Relaxed structures: Pmmn Cu3Ge(001) on Fm-3m NaCl(110)

4 cells of Cu3Ge(001) on 4 of NaCl(110), with [110] along [1-1-2]; the film is strained by +3.7% and −3.1% in the plane and +0.0% along its normal. The learned potential PET-MAD placed the film on the substrate, for up to three pairs of terminations. DFT then relaxed up to 6 Å on each side of the interface, with the rest of the substrate held and the rest of the film rigid, and the same atoms of each slab alone.

The interface (40 Cl, 72 Cu, 24 Ge and 40 Na atoms), relaxed in r2SCAN+rVV10:
176
Lattice="3.9255 5.5514 0 -11.7764 5.5514 0 0 0 46.08" pbc="T T F"
Cl -9.809 5.551 6.992
Cl -5.883 5.551 6.992
Cl -1.958 5.551 6.992
Cl 1.968 5.551 6.992
Na -5.893 2.779 7.192
Na -1.967 2.779 7.192
Na 1.958 2.779 7.192
Na -5.893 8.33 7.192
Na -11.77 5.554 8.911
Na -7.845 5.554 8.911
Na -3.919 5.554 8.911
Na 0.006 5.554 8.911
Cl -3.927 2.776 9.005
Cl -0.001 2.776 9.005
Cl -7.852 8.328 9.005
Cl -3.927 8.328 9.005
Cl -9.813 5.551 10.931
Cl -5.887 5.551 10.931
Cl -1.962 5.551 10.931
Cl 1.964 5.551 10.931
Na -1.966 2.776 10.979
Na 1.959 2.776 10.979
Na -5.891 8.328 10.979
Na -1.966 8.328 10.979
Na 0 0 12.913
Cl -3.925 2.776 12.913
Cl 0 2.776 12.913
Na -7.851 5.551 12.913
Na -3.926 5.551 12.913
Na 0 5.551 12.913
Cl -7.851 8.327 12.913
Cl -3.925 8.327 12.913
Na -5.888 2.776 14.876
Na -1.963 2.776 14.876
Na 1.963 2.776 14.876
Cl -9.814 5.551 14.876
Cl -5.888 5.551 14.876
Cl -1.963 5.551 14.876
Cl 1.963 5.551 14.876
Na -5.888 8.327 14.876
Na 0 0 16.839
Cl -3.925 2.776 16.839
Cl 0 2.776 16.839
Na -7.851 5.551 16.839
Na -3.926 5.551 16.839
Na 0 5.551 16.839
Cl -7.851 8.327 16.839
Cl -3.925 8.327 16.839
Na -5.888 2.776 18.801
Na -1.963 2.776 18.801
Na 1.963 2.776 18.801
Cl -9.814 5.551 18.801
Cl -5.888 5.551 18.801
Cl -1.963 5.551 18.801
Cl 1.963 5.551 18.801
Na -5.888 8.327 18.801
Cl -3.92 2.761 20.707
Na -3.929 5.55 20.722
Na 0.023 5.534 20.742
Na -7.877 5.562 20.746
Cl -3.938 8.338 20.712
Cl 0.014 2.754 20.798
Cl -7.869 8.34 20.802
Na -7.852 11.098 20.782
Cl -1.933 5.512 22.65
Na -2.01 2.734 22.698
Cl -5.925 5.58 22.657
Na -1.969 8.322 22.652
Na -5.854 8.355 22.716
Na 1.953 2.768 22.843
Cl 1.967 5.492 22.799
Cl -9.829 5.595 22.805
Na -3.924 5.54 24.426
Cl -3.973 2.778 24.486
Cl -3.882 8.305 24.499
Na -7.795 5.527 24.617
Na -0.067 5.554 24.611
Na 3.918 5.546 24.745
Cl -0.191 2.718 24.758
Cl -7.71 8.368 24.765
Cu -0.578 2.115 27.172
Cu -7.429 8.978 27.173
Ge 0.872 6.933 27.328
Ge -4.959 9.719 27.328
Ge 1.886 2.773 27.388
Cu -6.445 4.851 27.43
Ge -4.01 5.546 27.398
Cu -1.567 6.241 27.422
Cu 2.624 5.201 27.913
Cu -10.637 5.894 27.921
Cu -4.721 3.113 28.041
Cu -2.302 3.818 28.003
Cu 0.182 4.524 27.999
Cu -8.194 6.57 28
Cu -5.71 7.276 28.007
Cu -3.293 7.979 28.035
Cu -1.769 1.72 29.441
Cu -6.241 9.372 29.442
Cu 0.634 2.426 29.484
Cu -8.644 8.668 29.488
Cu -7.71 4.491 29.567
Cu -5.221 5.201 29.58
Cu -2.79 5.89 29.574
Cu -0.303 6.599 29.565
Ge -1.052 4.158 30.221
Cu 1.419 4.853 30.216
Ge 3.845 5.546 30.209
Cu -9.431 6.239 30.219
Ge -6.96 6.934 30.222
Ge -2.044 8.321 30.235
Cu -3.49 3.451 30.271
Cu -4.52 7.639 30.271
Cu -0.572 2.077 31.744
Cu -7.44 9.016 31.745
Ge 1.881 2.77 31.794
Cu -6.465 4.848 31.78
Ge -4.006 5.546 31.828
Cu -1.549 6.243 31.779
Ge 0.912 6.931 31.808
Ge -5.001 9.712 31.808
Cu -4.738 3.115 32.528
Cu -2.294 3.814 32.527
Cu 0.169 4.503 32.528
Cu 2.613 5.202 32.527
Cu -10.626 5.891 32.528
Cu -8.182 6.59 32.527
Cu -5.719 7.279 32.528
Cu -3.275 7.977 32.527
Cu -1.793 1.725 33.987
Cu 0.649 2.428 33.989
Cu -7.681 4.501 33.987
Cu -5.239 5.204 33.989
Cu -2.774 5.888 33.987
Cu -0.333 6.592 33.989
Cu -8.662 8.664 33.987
Cu -6.221 9.368 33.989
Cu -3.516 3.464 34.749
Ge -1.062 4.158 34.689
Cu 1.391 4.852 34.749
Ge 3.845 5.546 34.689
Cu -9.404 6.239 34.749
Ge -6.95 6.934 34.689
Cu -4.497 7.627 34.749
Ge -2.043 8.322 34.689
Cu -0.57 2.074 36.227
Cu -6.458 4.849 36.227
Cu -1.551 6.237 36.227
Cu -7.44 9.013 36.227
Ge 1.884 2.768 36.251
Ge -4.004 5.544 36.251
Ge 0.903 6.931 36.251
Ge -4.986 9.707 36.251
Cu -4.755 3.104 36.937
Cu -2.27 3.818 36.937
Cu 0.151 4.492 36.937
Cu 2.637 5.206 36.937
Cu -10.644 5.88 36.937
Cu -8.159 6.594 36.937
Cu -5.737 7.268 36.937
Cu -3.252 7.982 36.937
Cu -1.779 1.722 38.472
Cu 0.642 2.425 38.475
Cu -7.667 4.498 38.472
Cu -5.246 5.2 38.475
Cu -2.76 5.886 38.472
Cu -0.339 6.588 38.475
Cu -8.649 8.662 38.472
Cu -6.228 9.364 38.475
Cu -3.512 3.46 39.081
Cu 1.395 4.848 39.081
Cu -9.4 6.236 39.081
Cu -4.493 7.624 39.081
Ge -1.059 4.157 39.175
Ge 3.848 5.545 39.175
Ge -6.947 6.933 39.175
Ge -2.04 8.321 39.175

The strained slab of Pmmn Cu3Ge(001) alone (72 Cu and 24 Ge atoms), relaxed in r2SCAN+rVV10:
96
Lattice="3.9255 5.5514 0 -11.7764 5.5514 0 0 0 25.6" pbc="T T F"
Cu -0.578 2.074 6.924
Ge 1.875 2.768 6.853
Cu -6.467 4.85 6.924
Ge -4.014 5.544 6.854
Cu -1.56 6.237 6.925
Ge 0.893 6.932 6.854
Cu -7.449 9.013 6.924
Ge -4.995 9.708 6.854
Cu -4.731 3.111 7.539
Cu -2.316 3.813 7.539
Cu 0.176 4.499 7.539
Cu 2.591 5.201 7.538
Cu -10.619 5.886 7.539
Cu -8.204 6.589 7.538
Cu -5.712 7.274 7.539
Cu -3.297 7.977 7.538
Cu -1.815 1.72 9.074
Cu 0.658 2.428 9.075
Cu -7.704 4.496 9.075
Cu -5.23 5.203 9.075
Cu -2.797 5.884 9.075
Cu -0.323 6.591 9.075
Cu -8.685 8.659 9.075
Cu -6.211 9.367 9.074
Cu -3.523 3.461 9.793
Ge -1.07 4.156 9.763
Cu 1.384 4.849 9.793
Ge 3.837 5.543 9.763
Cu -9.411 6.237 9.793
Ge -6.958 6.931 9.762
Cu -4.505 7.625 9.793
Ge -2.051 8.319 9.763
Cu -0.579 2.074 11.307
Cu -6.467 4.85 11.307
Cu -1.56 6.238 11.307
Cu -7.449 9.013 11.307
Ge 1.874 2.768 11.36
Ge -4.014 5.544 11.36
Ge 0.893 6.931 11.36
Ge -4.996 9.707 11.36
Cu -4.746 3.113 12.071
Cu -2.302 3.811 12.07
Cu 0.161 4.5 12.071
Cu 2.605 5.199 12.07
Cu -10.634 5.888 12.071
Cu -8.19 6.587 12.07
Cu -5.727 7.276 12.071
Cu -3.283 7.975 12.07
Cu -1.8 1.723 13.53
Cu 0.641 2.426 13.532
Cu -7.689 4.498 13.53
Cu -5.247 5.202 13.532
Cu -2.782 5.886 13.53
Cu -0.34 6.589 13.532
Cu -8.67 8.662 13.53
Cu -6.228 9.365 13.532
Ge -1.069 4.156 14.232
Ge 3.837 5.544 14.232
Ge -6.958 6.932 14.232
Ge -2.051 8.32 14.232
Cu -3.523 3.461 14.292
Cu 1.383 4.849 14.292
Cu -9.412 6.237 14.292
Cu -4.505 7.625 14.292
Cu -0.578 2.071 15.77
Ge 1.876 2.765 15.794
Cu -6.466 4.847 15.77
Ge -4.012 5.541 15.794
Cu -1.559 6.235 15.77
Ge 0.895 6.929 15.794
Cu -7.447 9.011 15.77
Ge -4.993 9.705 15.794
Cu -4.763 3.102 16.48
Cu -2.278 3.816 16.48
Cu 0.144 4.49 16.48
Cu 2.629 5.204 16.48
Cu -10.651 5.878 16.48
Cu -8.166 6.592 16.48
Cu -5.744 7.266 16.48
Cu -3.259 7.98 16.48
Cu -1.787 1.72 18.015
Cu 0.634 2.422 18.018
Cu -7.675 4.496 18.015
Cu -5.254 5.198 18.018
Cu -2.768 5.884 18.015
Cu -0.347 6.586 18.018
Cu -8.656 8.659 18.015
Cu -6.235 9.362 18.018
Cu -3.519 3.458 18.624
Cu 1.387 4.846 18.624
Cu -9.408 6.234 18.624
Cu -4.501 7.622 18.624
Ge -1.067 4.155 18.718
Ge 3.84 5.543 18.718
Ge -6.955 6.931 18.718
Ge -2.048 8.319 18.718

The interface (40 Cl, 72 Cu, 24 Ge and 40 Na atoms), relaxed in r2SCAN+rVV10:
176
Lattice="3.9255 5.5514 0 -11.7764 5.5514 0 0 0 44.8" pbc="T T F"
Cl -9.809 5.551 6.525
Cl -5.883 5.551 6.525
Cl -1.958 5.551 6.525
Cl 1.968 5.551 6.525
Na -5.893 2.779 6.724
Na -1.967 2.779 6.724
Na 1.958 2.779 6.724
Na -5.893 8.33 6.724
Na -11.77 5.554 8.443
Na -7.845 5.554 8.443
Na -3.919 5.554 8.443
Na 0.006 5.554 8.443
Cl -3.927 2.776 8.538
Cl -0.001 2.776 8.538
Cl -7.852 8.328 8.538
Cl -3.927 8.328 8.538
Na -1.966 2.776 10.511
Na 1.959 2.776 10.511
Cl -9.813 5.551 10.464
Cl -5.887 5.551 10.464
Cl -1.962 5.551 10.464
Cl 1.964 5.551 10.464
Na -5.891 8.328 10.511
Na -1.966 8.328 10.511
Na 0 0 12.446
Cl -3.925 2.776 12.446
Cl 0 2.776 12.446
Na -7.851 5.551 12.446
Na -3.926 5.551 12.446
Na 0 5.551 12.446
Cl -7.851 8.327 12.446
Cl -3.925 8.327 12.446
Na -5.888 2.776 14.409
Na -1.963 2.776 14.409
Na 1.963 2.776 14.409
Cl -9.814 5.551 14.409
Cl -5.888 5.551 14.409
Cl -1.963 5.551 14.409
Cl 1.963 5.551 14.409
Na -5.888 8.327 14.409
Na 0 0 16.371
Cl -3.925 2.776 16.371
Cl 0 2.776 16.371
Na -7.851 5.551 16.371
Na -3.926 5.551 16.371
Na 0 5.551 16.371
Cl -7.851 8.327 16.371
Cl -3.925 8.327 16.371
Na -5.888 2.776 18.334
Na -1.963 2.776 18.334
Na 1.963 2.776 18.334
Cl -9.814 5.551 18.334
Cl -5.888 5.551 18.334
Cl -1.963 5.551 18.334
Cl 1.963 5.551 18.334
Na -5.888 8.327 18.334
Cl -0.006 2.78 20.25
Na 0 0.01 20.269
Cl -3.934 2.79 20.293
Na -7.846 5.552 20.284
Na -3.929 5.56 20.287
Na -0.006 5.552 20.27
Cl -7.843 8.323 20.29
Cl -3.924 8.332 20.317
Na -1.986 2.814 22.24
Cl -9.809 5.498 22.249
Cl 1.956 5.557 22.217
Na -9.809 8.302 22.214
Na -5.88 2.826 22.271
Cl -5.89 5.572 22.29
Cl -1.97 5.623 22.26
Na -5.895 8.309 22.267
Cl 0.003 2.76 23.97
Na 3.901 5.529 24.087
Na 0.021 5.558 24.09
Cl -3.954 2.953 24.189
Na -7.894 5.507 24.182
Na -3.896 5.663 24.185
Cl -7.858 8.206 24.168
Cl -3.918 8.367 24.283
Cu -4.289 3.827 26.581
Cu -7.744 7.418 26.58
Cu -2.84 8.726 26.641
Cu -5.28 8.07 26.694
Cu -1.832 4.583 26.806
Cu -10.203 6.679 26.797
Cu -0.881 0.415 26.878
Cu 0.614 5.29 26.904
Ge -0.133 2.854 27.141
Ge -6.016 5.622 27.081
Ge -1.141 6.976 27.175
Ge -6.975 9.833 27.18
Cu 2.319 3.552 27.346
Cu -8.45 4.982 27.298
Cu -3.59 6.266 27.309
Cu -2.576 2.152 27.357
Cu -5.532 3.557 28.826
Cu -6.52 7.701 28.845
Ge -4.052 8.407 28.841
Ge -3.108 4.218 28.888
Ge -8.934 7.038 28.883
Cu 0.379 0.788 28.995
Cu -0.647 4.92 29.011
Ge 1.833 5.631 29.019
Cu -1.356 2.52 29.615
Cu 1.093 3.189 29.608
Cu -9.687 4.583 29.576
Cu -7.231 5.295 29.572
Cu -4.816 5.963 29.572
Cu -2.356 6.676 29.579
Cu 0.075 7.343 29.59
Cu -8.195 9.47 29.593
Cu -0.857 0.427 31.14
Cu -6.76 3.201 31.052
Cu -4.33 3.891 31.068
Cu -1.882 4.581 31.126
Cu 0.593 5.285 31.142
Cu -10.165 6.68 31.119
Cu -7.717 7.37 31.071
Cu -5.282 8.061 31.053
Ge -0.134 2.857 31.821
Ge -6.022 5.633 31.821
Ge -1.115 7.021 31.821
Ge -7.004 9.796 31.821
Cu -2.587 2.16 31.851
Cu 2.32 3.548 31.851
Cu -8.475 4.936 31.851
Cu -3.568 6.323 31.851
Cu 0.356 0.773 33.331
Cu -5.532 3.549 33.331
Cu -0.625 4.937 33.331
Cu -6.513 7.713 33.331
Ge -3.079 4.243 33.362
Ge 1.828 5.631 33.362
Ge -8.967 7.018 33.362
Ge -4.06 8.406 33.362
Cu -3.816 1.806 34.044
Cu -1.359 2.516 34.044
Cu 1.091 3.194 34.044
Cu -9.704 4.582 34.044
Cu -7.247 5.292 34.044
Cu -4.798 5.97 34.044
Cu -2.34 6.68 34.044
Cu -8.229 9.455 34.044
Cu -0.877 0.414 35.59
Cu -6.766 3.19 35.59
Cu -4.296 3.905 35.592
Cu -1.859 4.578 35.59
Cu 0.611 5.293 35.592
Cu -10.184 6.681 35.592
Cu -7.747 7.353 35.59
Cu -5.277 8.069 35.592
Cu -2.585 2.159 36.194
Ge -0.133 2.853 36.216
Cu 2.321 3.547 36.194
Cu -8.474 4.934 36.194
Ge -6.021 5.628 36.216
Cu -3.567 6.322 36.194
Ge -1.114 7.016 36.216
Ge -7.002 9.792 36.216
Cu 0.358 0.769 37.857
Cu -5.53 3.545 37.857
Cu -0.624 4.933 37.857
Cu -6.512 7.709 37.857
Ge -3.076 4.24 38.012
Ge 1.831 5.627 38.012
Ge -8.965 7.015 38.012
Ge -4.058 8.403 38.012
Cu -3.805 1.804 38.356
Cu -1.365 2.513 38.359
Cu 1.102 3.191 38.356
Cu -9.694 4.579 38.356
Cu -7.253 5.288 38.359
Cu -4.787 5.967 38.356
Cu -2.346 6.676 38.359
Cu -8.235 9.452 38.359

The strained slab of Pmmn Cu3Ge(001) alone (72 Cu and 24 Ge atoms), relaxed in r2SCAN+rVV10:
96
Lattice="3.9255 5.5514 0 -11.7764 5.5514 0 0 0 25.6" pbc="T T F"
Cu -0.871 0.438 7.011
Cu -6.759 3.214 7.01
Cu -4.311 3.92 7.01
Cu -1.852 4.603 7.01
Cu 0.596 5.309 7.01
Cu -10.2 6.695 7.01
Cu -7.741 7.378 7.01
Cu -5.293 8.084 7.01
Ge -0.138 2.873 7.303
Ge -6.026 5.648 7.303
Ge -1.119 7.036 7.303
Ge -7.008 9.811 7.303
Cu -2.591 2.179 7.511
Cu 2.314 3.566 7.511
Cu -8.48 4.954 7.511
Cu -3.573 6.342 7.511
Ge -3.081 4.256 9.144
Ge 1.826 5.644 9.144
Ge -8.969 7.031 9.144
Ge -4.062 8.419 9.144
Cu 0.355 0.785 9.174
Cu -5.534 3.561 9.174
Cu -0.627 4.947 9.174
Cu -6.515 7.723 9.174
Cu -3.828 1.812 9.79
Cu -1.353 2.534 9.792
Cu 1.08 3.2 9.792
Cu -9.716 4.588 9.791
Cu -7.241 5.309 9.791
Cu -4.808 5.976 9.792
Cu -2.333 6.697 9.791
Cu -8.222 9.473 9.79
Cu -0.873 0.436 11.324
Cu -6.762 3.212 11.324
Cu -4.307 3.912 11.324
Cu -1.855 4.6 11.325
Cu 0.599 5.301 11.325
Cu -10.195 6.689 11.325
Cu -7.743 7.376 11.324
Cu -5.289 8.076 11.324
Ge -0.137 2.87 12.033
Ge -6.026 5.646 12.033
Ge -1.119 7.034 12.033
Ge -7.007 9.81 12.033
Cu -2.59 2.173 12.063
Cu 2.317 3.561 12.063
Cu -8.478 4.949 12.063
Cu -3.572 6.337 12.063
Cu 0.353 0.787 13.542
Cu -5.535 3.562 13.542
Cu -0.628 4.95 13.542
Cu -6.516 7.726 13.542
Ge -3.082 4.256 13.573
Ge 1.825 5.644 13.573
Ge -8.97 7.032 13.573
Ge -4.064 8.42 13.573
Cu -3.82 1.819 14.255
Cu -1.362 2.529 14.255
Cu 1.087 3.207 14.255
Cu -9.708 4.595 14.255
Cu -7.251 5.305 14.255
Cu -4.801 5.983 14.255
Cu -2.344 6.693 14.255
Cu -8.232 9.469 14.255
Cu -0.881 0.427 15.802
Cu -6.769 3.203 15.802
Cu -4.299 3.919 15.803
Cu -1.862 4.591 15.802
Cu 0.608 5.307 15.803
Cu -10.187 6.694 15.803
Cu -7.75 7.367 15.802
Cu -5.28 8.082 15.803
Cu -2.589 2.172 16.405
Ge -0.136 2.866 16.427
Cu 2.318 3.56 16.405
Cu -8.477 4.948 16.405
Ge -6.024 5.642 16.427
Cu -3.57 6.336 16.405
Ge -1.117 7.03 16.427
Ge -7.006 9.806 16.427
Cu 0.354 0.783 18.069
Cu -5.534 3.558 18.069
Cu -0.627 4.946 18.069
Cu -6.515 7.722 18.069
Ge -3.08 4.253 18.223
Ge 1.827 5.641 18.223
Ge -8.968 7.029 18.223
Ge -4.061 8.417 18.223
Cu -3.809 1.817 18.567
Cu -1.369 2.526 18.57
Cu 1.098 3.205 18.567
Cu -9.697 4.593 18.567
Cu -7.257 5.302 18.57
Cu -4.79 5.981 18.567
Cu -2.35 6.69 18.57
Cu -8.238 9.465 18.57
